Relaxed structures from a DFT study of the reaction SiHCl2* → SiCl2* + H* (decomposition of an adsorbed fragment; the group's H moves to a surface Si atom that is three or more bonds from its site, and its Si atom bonds to a surface Ge atom that is two bonds from its site) at the two atoms of one dimer (Si-SiHCl2 and Si-H) on otherwise clean Si0.5Ge0.5(001)-2×1, strained to the lattice of Si (−2.0%)

They can include metastable forms and reference structures, such as a clean host or a free molecule. Learned potentials proposed many of the starting structures, and made any amorphous part.

A slab (Cl2Ge55H34Si58), relaxed in r2SCAN+rVV10 with the first 64 atoms held:
149
Lattice="15.3748 0 0 0 15.3748 0 0 0 25" pbc="T T F"
H 1.922 0.803 6.033
H 5.766 0.766 6
H 9.609 0.803 6.033
H 13.453 0.766 6
H 1.922 3.04 6.033
H 9.609 3.04 6.033
H 5.766 3.078 6
H 13.453 3.078 6
H 1.922 4.647 6.033
H 5.766 4.647 6.033
H 9.609 4.61 6
H 13.453 4.61 6
H 1.922 6.884 6.033
H 5.766 6.884 6.033
H 9.609 6.922 6
H 13.453 6.922 6
H 1.922 8.453 6
H 5.766 8.453 6
H 9.609 8.453 6
H 13.453 8.491 6.033
H 13.453 10.728 6.033
H 1.922 10.765 6
H 5.766 10.765 6
H 9.609 10.765 6
H 1.922 12.335 6.033
H 5.766 12.335 6.033
H 9.609 12.297 6
H 13.453 12.335 6.033
H 1.922 14.571 6.033
H 5.766 14.571 6.033
H 9.609 14.609 6
H 13.453 14.571 6.033
Si 1.922 1.922 7.018
Ge 5.766 1.922 7.018
Si 9.609 1.922 7.018
Ge 13.453 1.922 7.018
Si 1.922 5.766 7.018
Si 5.766 5.766 7.018
Ge 9.609 5.766 7.018
Ge 13.453 5.766 7.018
Ge 1.922 9.609 7.018
Ge 5.766 9.609 7.018
Ge 9.609 9.609 7.018
Si 13.453 9.609 7.018
Si 1.922 13.453 7.018
Si 5.766 13.453 7.018
Ge 9.609 13.453 7.018
Si 13.453 13.453 7.018
Si 0 1.922 8.424
Ge 3.844 1.922 8.424
Si 7.687 1.922 8.424
Ge 11.531 1.922 8.424
Ge 0 5.766 8.424
Si 3.844 5.766 8.424
Ge 7.687 5.766 8.424
Ge 11.531 5.766 8.424
Ge 0 9.609 8.424
Si 3.844 9.609 8.424
Si 7.687 9.609 8.424
Si 11.531 9.609 8.424
Ge 0 13.453 8.424
Ge 3.844 13.453 8.424
Si 7.687 13.453 8.424
Si 11.531 13.453 8.424
Si 15.313 0.03 9.814
Ge 7.673 3.818 9.843
Ge 15.322 3.816 9.848
Si 3.896 3.871 9.797
Si 11.584 3.852 9.847
Ge 3.825 7.683 9.813
Ge 7.66 7.712 9.84
Ge 11.558 7.704 9.828
Si 15.356 7.683 9.819
Si 0.002 11.535 9.813
Ge 3.879 11.509 9.83
Si 7.697 11.53 9.767
Si 11.574 11.542 9.762
Si 7.664 15.373 9.8
Ge 11.526 15.339 9.873
Ge 3.837 15.371 9.881
Si 9.641 11.557 11.048
Si 1.844 0.034 11.146
Ge 1.973 3.817 11.145
Si 1.875 7.72 11.144
Si 9.615 7.69 11.137
Si 1.913 11.515 11.122
Ge 9.645 3.823 11.21
Si 9.538 15.33 11.19
Si 13.455 0.012 11.297
Ge 5.755 3.849 11.337
Si 13.431 3.834 11.321
Ge 5.728 7.691 11.327
Ge 13.488 7.695 11.307
Ge 5.831 11.54 11.288
Ge 13.475 11.552 11.259
Ge 5.793 15.355 11.341
Si 9.701 9.64 12.334
Si 1.917 1.899 12.526
Si 9.584 1.861 12.541
Ge 1.911 5.79 12.535
Si 1.931 9.631 12.473
Si 9.52 13.384 12.501
Ge 1.891 13.454 12.492
Ge 9.608 5.819 12.592
Si 13.43 1.921 12.696
Si 13.535 9.634 12.699
Si 13.491 13.484 12.696
Ge 5.712 1.917 12.827
Ge 13.468 5.746 12.802
Ge 5.754 5.783 12.843
Ge 5.748 9.622 12.777
Ge 5.799 13.424 12.857
Si 7.916 9.635 13.771
Ge 11.497 9.587 13.909
Ge 11.445 13.408 13.946
Ge 0.035 1.871 14.044
Si 0.118 9.543 13.992
Si 3.696 9.717 14.049
Ge 7.778 1.773 14.14
Si 3.677 2.006 14.091
Ge 11.461 2.063 14.079
Si 0.09 5.919 14.122
Si 3.725 13.284 14.078
Si 0.031 13.58 14.068
Ge 3.744 5.647 14.221
Ge 11.438 5.726 14.18
Si 7.832 13.44 14.176
Ge 7.753 5.899 14.271
Si 2.804 7.715 14.826
Si 0.933 11.573 14.762
Ge 10.496 0.019 14.917
Si 0.948 3.897 14.852
Ge 2.843 15.317 14.889
Ge 8.762 3.821 15.035
Si 10.889 7.762 15.283
Si 8.51 7.966 15.302
Si 8.394 11.374 15.255
Ge 10.826 11.468 15.268
Si 0.574 7.773 15.526
Si 8.224 15.28 15.64
Ge 0.461 0.002 15.693
Si 11.065 3.849 15.663
Ge 3.192 11.503 15.661
Ge 3.204 3.754 15.759
H 11.438 7.913 16.661
H 11.443 11.475 16.672
Si 7.843 9.662 16.846
Cl 5.805 9.53 17.179
Cl 8.763 9.721 18.689

A slab (Cl2Ge55H36Si58), relaxed in r2SCAN+rVV10 with the first 64 atoms held:
151
Lattice="15.3748 0 0 0 15.3748 0 0 0 25" pbc="T T F"
H 1.922 0.803 6.033
H 5.766 0.766 6
H 9.609 0.803 6.033
H 13.453 0.766 6
H 1.922 3.04 6.033
H 9.609 3.04 6.033
H 5.766 3.078 6
H 13.453 3.078 6
H 1.922 4.647 6.033
H 5.766 4.647 6.033
H 9.609 4.61 6
H 13.453 4.61 6
H 1.922 6.884 6.033
H 5.766 6.884 6.033
H 9.609 6.921 6
H 13.453 6.921 6
H 1.922 8.453 6
H 5.766 8.453 6
H 9.609 8.453 6
H 13.453 8.491 6.033
H 13.453 10.728 6.033
H 1.922 10.765 6
H 5.766 10.765 6
H 9.609 10.765 6
H 1.922 12.335 6.033
H 5.766 12.335 6.033
H 9.609 12.297 6
H 13.453 12.335 6.033
H 1.922 14.571 6.033
H 5.766 14.571 6.033
H 9.609 14.609 6
H 13.453 14.571 6.033
Si 1.922 1.922 7.018
Ge 5.766 1.922 7.018
Si 9.609 1.922 7.018
Ge 13.453 1.922 7.018
Si 1.922 5.766 7.018
Si 5.766 5.766 7.018
Ge 9.609 5.766 7.018
Ge 13.453 5.766 7.018
Ge 1.922 9.609 7.018
Ge 5.766 9.609 7.018
Ge 9.609 9.609 7.018
Si 13.453 9.609 7.018
Si 1.922 13.453 7.018
Si 5.766 13.453 7.018
Ge 9.609 13.453 7.018
Si 13.453 13.453 7.018
Si 0 1.922 8.424
Ge 3.844 1.922 8.424
Si 7.687 1.922 8.424
Ge 11.531 1.922 8.424
Ge 0 5.766 8.424
Si 3.844 5.766 8.424
Ge 7.687 5.766 8.424
Ge 11.531 5.766 8.424
Ge 0 9.609 8.424
Si 3.844 9.609 8.424
Si 7.687 9.609 8.424
Si 11.531 9.609 8.424
Ge 0 13.453 8.424
Ge 3.844 13.453 8.424
Si 7.687 13.453 8.424
Si 11.531 13.453 8.424
Si 15.316 0.028 9.811
Ge 7.662 3.819 9.838
Ge 15.322 3.816 9.848
Si 3.894 3.871 9.795
Si 11.577 3.853 9.841
Ge 3.832 7.682 9.812
Ge 7.67 7.71 9.845
Ge 11.561 7.705 9.826
Si 15.362 7.684 9.816
Si 0.001 11.536 9.814
Ge 3.879 11.509 9.83
Si 7.698 11.531 9.768
Si 11.573 11.543 9.762
Si 7.667 15.373 9.802
Ge 11.523 15.338 9.873
Ge 3.84 15.37 9.881
Si 1.845 0.029 11.145
Ge 1.972 3.814 11.145
Si 1.88 7.715 11.142
Si 9.627 7.687 11.148
Si 1.913 11.513 11.121
Si 9.642 11.559 11.052
Ge 9.637 3.835 11.195
Si 9.54 15.338 11.199
Si 13.457 0.007 11.289
Ge 5.746 3.846 11.338
Si 13.425 3.832 11.311
Ge 5.733 7.683 11.329
Ge 13.493 7.702 11.298
Ge 5.831 11.538 11.288
Ge 13.472 11.553 11.263
Ge 5.795 15.357 11.343
Si 9.699 9.643 12.338
Si 1.915 1.894 12.523
Si 9.551 1.885 12.525
Ge 1.911 5.788 12.538
Si 1.931 9.627 12.468
Si 9.519 13.388 12.509
Ge 1.892 13.451 12.496
Ge 9.582 5.817 12.589
Si 13.437 1.916 12.68
Si 13.533 9.634 12.701
Si 13.489 13.487 12.701
Ge 5.719 1.913 12.83
Ge 13.481 5.75 12.782
Ge 5.759 5.778 12.847
Ge 5.748 9.618 12.772
Ge 5.798 13.422 12.856
Si 7.912 9.627 13.773
Ge 11.494 9.587 13.914
Ge 0.033 1.877 14.038
Ge 11.446 1.977 14.018
Si 0.12 9.551 13.986
Si 3.696 9.707 14.042
Ge 11.446 13.396 13.962
Ge 7.792 1.836 14.133
Si 3.677 1.996 14.084
Ge 11.447 5.787 14.133
Si 0.088 5.93 14.125
Si 3.727 13.276 14.083
Si 0.029 13.589 14.074
Ge 3.748 5.638 14.223
Ge 7.772 5.847 14.248
Si 7.827 13.428 14.182
Si 0.944 3.905 14.845
Si 2.805 7.706 14.823
Si 0.935 11.582 14.759
Ge 2.846 15.311 14.89
Ge 10.442 15.356 14.924
Si 10.853 7.774 15.285
Si 8.47 7.936 15.295
Si 8.393 11.364 15.263
Ge 10.824 11.459 15.276
Ge 8.412 3.812 15.434
Si 10.84 3.847 15.353
Si 0.574 7.784 15.525
Si 8.177 15.304 15.61
Ge 0.462 0.012 15.693
Ge 3.192 11.491 15.66
Ge 3.198 3.743 15.753
H 11.463 3.761 16.704
H 11.422 7.896 16.658
H 11.447 11.468 16.677
Si 7.837 9.644 16.84
H 7.903 3.762 16.881
Cl 5.799 9.539 17.19
Cl 8.777 9.692 18.674

A slab (Cl2Ge55H34Si58), relaxed in r2SCAN+rVV10 with the first 64 atoms held:
149
Lattice="15.3748 0 0 0 15.3748 0 0 0 25" pbc="T T F"
H 1.922 0.803 6.033
H 5.766 0.766 6
H 9.609 0.803 6.033
H 13.453 0.766 6
H 1.922 3.04 6.033
H 9.609 3.04 6.033
H 5.766 3.078 6
H 13.453 3.078 6
H 1.922 4.647 6.033
H 5.766 4.647 6.033
H 9.609 4.61 6
H 13.453 4.61 6
H 1.922 6.884 6.033
H 5.766 6.884 6.033
H 9.609 6.921 6
H 13.453 6.921 6
H 1.922 8.453 6
H 5.766 8.453 6
H 9.609 8.453 6
H 13.453 8.491 6.033
H 13.453 10.728 6.033
H 1.922 10.765 6
H 5.766 10.765 6
H 9.609 10.765 6
H 1.922 12.335 6.033
H 5.766 12.335 6.033
H 9.609 12.297 6
H 13.453 12.335 6.033
H 1.922 14.571 6.033
H 5.766 14.571 6.033
H 9.609 14.609 6
H 13.453 14.571 6.033
Si 1.922 1.922 7.018
Ge 5.766 1.922 7.018
Si 9.609 1.922 7.018
Ge 13.453 1.922 7.018
Si 1.922 5.766 7.018
Si 5.766 5.766 7.018
Ge 9.609 5.766 7.018
Ge 13.453 5.766 7.018
Ge 1.922 9.609 7.018
Ge 5.766 9.609 7.018
Ge 9.609 9.609 7.018
Si 13.453 9.609 7.018
Si 1.922 13.453 7.018
Si 5.766 13.453 7.018
Ge 9.609 13.453 7.018
Si 13.453 13.453 7.018
Si 0 1.922 8.424
Ge 3.844 1.922 8.424
Si 7.687 1.922 8.424
Ge 11.531 1.922 8.424
Ge 0 5.766 8.424
Si 3.844 5.766 8.424
Ge 7.687 5.766 8.424
Ge 11.531 5.766 8.424
Ge 0 9.609 8.424
Si 3.844 9.609 8.424
Si 7.687 9.609 8.424
Si 11.531 9.609 8.424
Ge 0 13.453 8.424
Ge 3.844 13.453 8.424
Si 7.687 13.453 8.424
Si 11.531 13.453 8.424
Si 15.317 0.028 9.809
Ge 7.661 3.818 9.839
Ge 15.321 3.816 9.848
Si 3.894 3.871 9.796
Si 11.575 3.852 9.844
Ge 3.83 7.681 9.809
Ge 7.67 7.71 9.846
Ge 11.561 7.706 9.826
Si 15.363 7.684 9.815
Si 0.001 11.535 9.813
Ge 3.879 11.509 9.829
Si 7.699 11.531 9.77
Si 11.574 11.543 9.762
Si 7.668 15.373 9.803
Ge 11.521 15.338 9.875
Ge 3.839 15.37 9.88
Si 1.845 0.029 11.143
Ge 1.971 3.814 11.144
Si 1.879 7.715 11.141
Si 1.913 11.512 11.121
Si 9.645 11.562 11.055
Ge 9.632 3.832 11.199
Si 9.628 7.687 11.151
Si 9.538 15.34 11.207
Si 13.459 0.007 11.286
Ge 5.745 3.846 11.34
Si 13.424 3.832 11.312
Ge 5.729 7.68 11.324
Ge 13.495 7.701 11.296
Ge 5.829 11.538 11.288
Ge 13.473 11.553 11.262
Ge 5.793 15.357 11.34
Si 9.696 9.647 12.34
Si 1.914 1.894 12.521
Si 9.555 1.889 12.539
Ge 1.911 5.788 12.536
Si 1.93 9.627 12.467
Si 9.513 13.384 12.518
Ge 1.891 13.451 12.493
Ge 9.586 5.811 12.594
Si 13.438 1.914 12.678
Si 13.536 9.633 12.699
Si 13.494 13.488 12.697
Ge 5.718 1.912 12.831
Ge 5.76 5.779 12.847
Ge 13.481 5.751 12.783
Ge 5.743 9.614 12.766
Ge 5.793 13.423 12.854
Si 7.903 9.624 13.768
Ge 11.503 9.582 13.917
Ge 0.033 1.876 14.036
Ge 11.456 1.982 14.026
Si 0.12 9.548 13.986
Si 3.694 9.706 14.041
Ge 11.456 13.396 13.963
Ge 7.781 1.837 14.146
Si 3.675 1.996 14.081
Ge 11.45 5.784 14.138
Si 0.087 5.929 14.124
Si 3.724 13.276 14.081
Si 0.031 13.588 14.073
Ge 3.748 5.638 14.221
Si 7.817 13.426 14.183
Ge 7.765 5.844 14.254
Si 0.944 3.904 14.844
Si 2.803 7.704 14.822
Si 0.935 11.58 14.759
Ge 2.841 15.311 14.886
Ge 10.45 15.358 14.915
Si 10.85 7.77 15.285
Si 8.467 7.935 15.289
Si 8.365 11.361 15.259
Ge 10.814 11.461 15.281
Si 10.836 3.848 15.36
Ge 8.396 3.813 15.47
Si 0.573 7.782 15.526
Si 8.183 15.298 15.604
Ge 0.459 0.012 15.692
Ge 3.193 11.49 15.657
Ge 3.198 3.743 15.751
H 11.476 3.765 16.703
H 11.416 7.891 16.659
Si 7.826 9.639 16.837
Cl 5.791 9.516 17.2
Cl 8.778 9.691 18.665
